Relaxed surfaces of Si3Ge2Co15 (P4/mmm)

Miller indices refer to the conventional cell with roughly a = 3.9 Å, c = 14.2 Å. A slab's termination, or an adsorbate's site, needn't be the most stable one. Unless it was free, the lattice is the bulk crystal's, which may come from another functional.

A (115) slab with O added as an adsorbate (60 Co, 8 Ge, 1 O and 12 Si atoms, net moment 100.2 μB), relaxed in r2SCAN with the first 40 atoms held:
81
Lattice="5.5843 0 0 2.7921 19.9701 0 0 0 20.1174" pbc="T T F"
Ge 2.792 8.161 5.597
Ge 2.792 16.171 5.584
Si 2.792 0.202 5.827
Si 5.584 4.125 5.778
Co 1.36 6.144 5.84
Co 4.224 6.144 5.84
Si 5.584 12.138 5.776
Co 4.223 14.154 5.837
Co 6.946 14.154 5.837
Co 5.584 0.223 5.909
Co 1.44 2.192 5.925
Co 4.144 2.192 5.925
Co 2.792 4.196 5.881
Co 5.584 8.19 5.898
Co 4.159 10.21 5.906
Co 7.009 10.21 5.906
Co 2.792 12.199 5.883
Co 5.584 16.197 5.889
Co 4.165 18.222 5.903
Co 7.003 18.222 5.903
Co 2.792 6.232 7.747
Co 2.792 14.24 7.742
Si 2.792 2.189 7.82
Co 5.584 2.226 7.789
Co 1.395 4.177 7.818
Co 4.189 4.177 7.818
Ge 5.584 6.209 7.808
Si 2.792 10.201 7.801
Co 5.584 10.221 7.774
Co 4.193 12.186 7.815
Co 6.975 12.186 7.815
Ge 5.584 14.217 7.804
Co 4.169 16.263 7.844
Co 7 16.263 7.844
Si 2.792 18.224 7.797
Co 5.584 18.224 7.766
Co 1.397 0.235 7.864
Co 4.187 0.235 7.864
Co 1.414 8.252 7.854
Co 4.17 8.252 7.854
Co 2.792 0.244 9.843
Si 5.584 0.236 9.812
Co 1.365 2.199 9.777
Co 4.219 2.199 9.777
Ge 2.792 4.229 9.824
Co 1.439 6.286 9.849
Co 4.145 6.286 9.849
Co 2.792 8.288 9.819
Si 5.584 8.274 9.775
Co 4.209 10.239 9.758
Co 6.96 10.239 9.758
Ge 2.792 12.273 9.801
Co 4.189 14.297 9.799
Co 6.979 14.297 9.799
Co 2.792 16.242 9.825
Si 5.584 16.282 9.792
Co 4.186 18.231 9.755
Co 6.982 18.231 9.755
Co 5.584 4.231 9.87
Co 5.584 12.252 9.869
Co 1.366 0.189 11.705
Co 4.218 0.189 11.705
Co 2.792 2.164 11.702
Co 5.584 6.303 11.703
Co 1.33 8.323 11.672
Co 4.254 8.323 11.672
Co 2.792 10.31 11.72
Co 5.584 14.274 11.743
Co 4.238 16.262 11.692
Co 6.93 16.262 11.692
Co 2.792 18.201 11.717
Co 1.394 4.274 11.839
Co 4.19 4.274 11.839
Co 4.145 12.347 11.775
Co 7.024 12.347 11.775
Si 2.792 14.354 11.847
Si 5.584 18.244 11.793
Si 2.792 6.574 11.883
Ge 5.584 2.232 12.024
Ge 5.584 10.363 12.037
O 2.792 5.235 12.86

A (115) slab (60 Co, 8 Ge and 12 Si atoms, net moment 100.3 μB), relaxed in r2SCAN with the first 40 atoms held:
80
Lattice="5.5843 0 0 2.7921 19.9701 0 0 0 20.1174" pbc="T T F"
Ge 2.792 8.161 5.597
Ge 2.792 16.171 5.584
Si 2.792 0.202 5.827
Si 5.584 4.125 5.778
Co 1.36 6.144 5.84
Co 4.224 6.144 5.84
Si 5.584 12.138 5.776
Co 4.223 14.154 5.837
Co 6.946 14.154 5.837
Co 5.584 0.223 5.909
Co 1.44 2.192 5.925
Co 4.144 2.192 5.925
Co 2.792 4.196 5.881
Co 5.584 8.19 5.898
Co 4.159 10.21 5.906
Co 7.009 10.21 5.906
Co 2.792 12.199 5.883
Co 5.584 16.197 5.889
Co 4.165 18.222 5.903
Co 7.003 18.222 5.903
Co 2.792 6.232 7.747
Co 2.792 14.24 7.742
Si 2.792 2.189 7.82
Co 5.584 2.226 7.789
Co 1.395 4.177 7.818
Co 4.189 4.177 7.818
Ge 5.584 6.209 7.808
Si 2.792 10.201 7.801
Co 5.584 10.221 7.774
Co 4.193 12.186 7.815
Co 6.975 12.186 7.815
Ge 5.584 14.217 7.804
Co 4.169 16.263 7.844
Co 7 16.263 7.844
Si 2.792 18.224 7.797
Co 5.584 18.224 7.766
Co 1.397 0.235 7.864
Co 4.187 0.235 7.864
Co 1.414 8.252 7.854
Co 4.17 8.252 7.854
Si 5.584 0.243 9.818
Co 1.377 2.204 9.773
Co 4.208 2.204 9.773
Ge 2.792 4.249 9.813
Co 1.401 6.281 9.802
Co 4.183 6.281 9.802
Co 2.792 8.247 9.845
Si 5.584 8.265 9.812
Co 4.206 10.215 9.764
Co 6.962 10.215 9.764
Ge 2.792 12.259 9.807
Co 4.188 14.289 9.799
Co 6.981 14.289 9.799
Co 2.792 16.24 9.83
Si 5.584 16.277 9.795
Co 4.188 18.231 9.754
Co 6.981 18.231 9.754
Co 2.792 0.243 9.852
Co 5.584 4.229 9.877
Co 5.584 12.236 9.871
Co 1.37 0.245 11.714
Co 4.214 0.245 11.714
Co 2.792 2.268 11.728
Co 5.584 6.269 11.735
Co 1.363 8.26 11.71
Co 4.221 8.26 11.71
Co 2.792 10.278 11.72
Co 5.584 14.272 11.738
Co 4.235 16.275 11.692
Co 6.933 16.275 11.692
Co 2.792 18.241 11.712
Co 1.432 4.314 11.781
Co 4.152 4.314 11.781
Si 2.792 6.335 11.842
Co 4.151 12.324 11.777
Co 7.018 12.324 11.777
Si 2.792 14.346 11.841
Si 5.584 18.269 11.791
Ge 5.584 2.298 12.036
Ge 5.584 10.309 12.025
